Relaxed structures from a DFT study of these cases:
- atomic P on the Si-terminated C54-TiSi2(111) surface; axes a < b < c, 1.5 P atoms/nm²
- subsurface interstitial P under the Si-terminated C54-TiSi2(111) surface; axes a < b < c, 1.5 P atoms/nm²
- inward diffusion of P at the Si-terminated C54-TiSi2(111) surface; axes a < b < c, 1.5 P atoms/nm²
- outward diffusion of P at the Si-terminated C54-TiSi2(111) surface; axes a < b < c, 1.5 P atoms/nm²
- the transition state for diffusion of P into the Si-terminated C54-TiSi2(111) surface; axes a < b < c, 1.5 P atoms/nm²

They can include metastable forms, forms that only their symmetry keeps from distorting, and reference structures, such as a clean host or a free molecule. Many lattices were held, and may come from another functional. Learned potentials proposed many of the starting structures, and made any amorphous part.

A slab (1 P, 36 Si and 18 Ti atoms), relaxed in rev-vdW-DF2 with the first 15 atoms held:
55
Lattice="7.6399 0 0 -3.5942 8.9087 0 0 0 24.4" pbc="T T F"
Si 1.923 2.756 5.5
Si -1.822 5.725 5.5
Si 2.073 8.695 5.5
Si 4.988 2.775 6.434
Si 1.243 5.744 6.434
Si -2.502 8.714 6.434
Ti 3.425 0.784 6.756
Ti -0.319 3.754 6.756
Ti 3.576 6.724 6.756
Ti 6.49 0.804 7.689
Ti 2.746 3.773 7.689
Ti -0.999 6.743 7.689
Si 1.183 1.783 8.011
Si 5.079 4.752 8.011
Si 1.334 7.722 8.011
Si 4.27 1.828 8.923
Si 0.528 4.803 8.929
Si 4.413 7.783 8.916
Si -1.095 2.866 9.217
Si 2.806 5.835 9.23
Si -0.938 8.826 9.17
Si 1.939 2.862 10.14
Si -1.792 5.808 10.111
Si 2.092 8.789 10.141
Ti 0.38 0.879 10.517
Ti 4.28 3.815 10.494
Ti 0.543 6.779 10.551
Ti 3.437 0.912 11.416
Ti -0.297 3.907 11.442
Ti 3.633 6.848 11.471
Si -1.68 7.856 11.524
Si 5.779 1.847 11.727
Si 2.101 4.774 11.737
Si 1.234 1.921 12.726
Si 5.116 4.704 12.679
Si 1.42 7.852 12.714
Si 7.176 0.103 12.94
P -0.102 5.881 12.91
Si 3.488 2.884 13.034
Si -2.419 6.904 13.689
Si 2.638 0.038 13.794
Si -1.077 2.971 13.802
Si 2.837 5.953 13.786
Ti 1.248 4.002 14.327
Ti 5.016 0.938 14.382
Ti 4.399 4.059 15.14
Ti 0.563 6.907 15.064
Ti 0.504 0.957 15.18
Si 2.786 2.223 15.596
Si 2.825 8.093 15.726
Si -0.925 4.991 15.752
Si 6.503 2.628 16.147
Ti -2.515 6.939 16.13
Si 2.682 5.736 16.172
Si -0.77 8.852 16.191

A slab (1 P, 36 Si and 18 Ti atoms), relaxed in rev-vdW-DF2 with the first 15 atoms held:
55
Lattice="7.6399 0 0 -3.5942 8.9087 0 0 0 24.4" pbc="T T F"
Si 1.923 2.756 5.5
Si -1.822 5.725 5.5
Si 2.073 8.695 5.5
Si 4.988 2.775 6.434
Si 1.243 5.744 6.434
Si -2.502 8.714 6.434
Ti 3.425 0.784 6.756
Ti -0.319 3.754 6.756
Ti 3.576 6.724 6.756
Ti 6.49 0.804 7.689
Ti 2.746 3.773 7.689
Ti -0.999 6.743 7.689
Si 1.183 1.783 8.011
Si 5.079 4.752 8.011
Si 1.334 7.722 8.011
Si 4.268 1.826 8.921
Si 0.531 4.801 8.923
Si 4.411 7.785 8.918
Si -1.1 2.858 9.208
Si 2.803 5.847 9.222
Si -0.938 8.824 9.183
Si 1.938 2.844 10.137
Si -1.78 5.8 10.119
Si 2.094 8.801 10.139
Ti 0.381 0.869 10.534
Ti 4.266 3.821 10.486
Ti 0.55 6.803 10.518
Ti 3.427 0.904 11.447
Ti -0.292 3.876 11.408
Ti 3.592 6.853 11.493
Si -1.679 7.818 11.541
Si 5.784 1.838 11.736
Si 2.051 4.783 11.713
Si 5.209 4.715 12.606
Si 1.282 1.89 12.745
Si 1.365 7.908 12.707
Si -0.13 5.893 12.944
Si 7.172 0.116 12.984
Si 3.518 2.912 13.029
Si -2.603 6.82 13.677
Si -1.048 3.01 13.774
P 2.656 5.905 13.769
Si -0.988 8.805 13.877
Ti 1.296 3.983 14.341
Ti 5.045 0.995 14.378
Ti 4.47 4.284 15.062
Ti 0.765 7.027 15.115
Ti 0.609 1.143 15.21
Si 2.938 2.387 15.597
Si -0.8 5.162 15.654
Si 2.966 8.336 15.794
Si -1.079 2.825 16.132
Ti -2.313 7.196 16.066
Si 3.028 0.134 16.213
Si 2.898 6.017 16.203

A slab (1 P, 36 Si and 18 Ti atoms), relaxed in rev-vdW-DF2 with the first 15 atoms held:
55
Lattice="7.6399 0 0 -3.5942 8.9087 0 0 0 24.4" pbc="T T F"
Si 1.923 2.756 5.5
Si -1.822 5.725 5.5
Si 2.073 8.695 5.5
Si 4.988 2.775 6.434
Si 1.243 5.744 6.434
Si -2.502 8.714 6.434
Ti 3.425 0.784 6.756
Ti -0.319 3.754 6.756
Ti 3.576 6.724 6.756
Ti 6.49 0.804 7.689
Ti 2.746 3.773 7.689
Ti -0.999 6.743 7.689
Si 1.183 1.783 8.011
Si 5.079 4.752 8.011
Si 1.334 7.722 8.011
Si 4.313 1.828 8.902
Si 0.467 4.838 8.889
Si 4.465 7.826 8.917
Si 2.887 5.965 9.063
Si -1.057 2.863 9.247
Si -0.898 8.783 9.232
Si 2.069 2.583 10.091
Si 2.103 8.8 10.141
Si -1.828 5.829 10.16
Ti 4.321 3.788 10.524
Ti 0.359 0.855 10.56
Ti 0.533 6.806 10.586
Si 2.062 4.722 10.886
Ti 3.53 6.809 11.447
Ti 3.452 0.907 11.467
Ti -0.304 3.91 11.493
Si -1.765 7.855 11.737
Si 5.796 1.848 11.782
Si 1.183 1.948 12.749
Si 1.426 8.144 12.697
Si 4.904 4.795 12.813
P 1.466 5.735 12.821
Si -0.74 6.009 12.951
Si 3.446 2.849 13.15
Si 3.707 8.845 13.07
Si 2.69 0.083 13.802
Si -1.102 2.991 13.845
Si 3.082 5.91 14.344
Ti -2.416 7.018 14.434
Ti 5.022 0.995 14.506
Ti 1.246 3.88 14.494
Ti 0.636 6.88 15.094
Ti 0.469 0.984 15.213
Ti 4.316 3.955 15.312
Si -0.988 5.026 15.571
Si 2.934 7.947 15.627
Si 2.762 2.068 15.694
Si -0.891 8.63 16.145
Si 6.517 2.688 16.208
Si 2.403 5.458 16.548

A slab (1 P, 36 Si and 18 Ti atoms), relaxed in rev-vdW-DF2 with the first 15 atoms held:
55
Lattice="7.6399 0 0 -3.5942 8.9087 0 0 0 24.4" pbc="T T F"
Si 1.923 2.756 5.5
Si -1.822 5.725 5.5
Si 2.073 8.695 5.5
Si 4.988 2.775 6.434
Si 1.243 5.744 6.434
Si -2.502 8.714 6.434
Ti 3.425 0.784 6.756
Ti -0.319 3.754 6.756
Ti 3.576 6.724 6.756
Ti 6.49 0.804 7.689
Ti 2.746 3.773 7.689
Ti -0.999 6.743 7.689
Si 1.183 1.783 8.011
Si 5.079 4.752 8.011
Si 1.334 7.722 8.011
Si 4.263 1.826 8.931
Si 0.51 4.802 8.931
Si 4.414 7.766 8.928
Si -1.102 2.87 9.224
Si 2.786 5.833 9.206
Si -0.953 8.797 9.21
Si 1.954 2.846 10.136
Si -1.825 5.851 10.133
Si 2.091 8.795 10.134
Ti 0.39 0.869 10.496
Ti 4.286 3.831 10.502
Ti 0.526 6.788 10.533
Ti 3.447 0.895 11.413
Ti 3.599 6.84 11.413
Ti -0.294 3.925 11.46
Si 5.793 1.851 11.712
Si 2.085 4.785 11.695
Si -1.708 7.813 11.739
Si 1.227 1.925 12.693
Si 5.116 4.829 12.725
Si 1.398 7.858 12.678
Si 3.66 8.898 12.935
Si 3.506 2.901 12.98
P -0.276 5.933 12.978
Si 2.82 5.925 13.733
Si -1.059 2.954 13.782
Si -0.901 8.882 13.885
Ti -2.515 6.91 14.23
Ti 5.02 0.978 14.255
Ti 1.28 3.957 14.321
Ti 0.454 0.964 15.109
Ti 0.564 6.88 15.112
Ti 4.349 3.901 15.16
Si 2.771 1.929 15.414
Si 2.877 7.983 15.364
Si -0.906 4.83 15.687
Si 6.335 2.458 16.121
Si 2.776 5.663 16.135
Si -1.32 8.262 16.26
Si 5.163 6.131 16.871
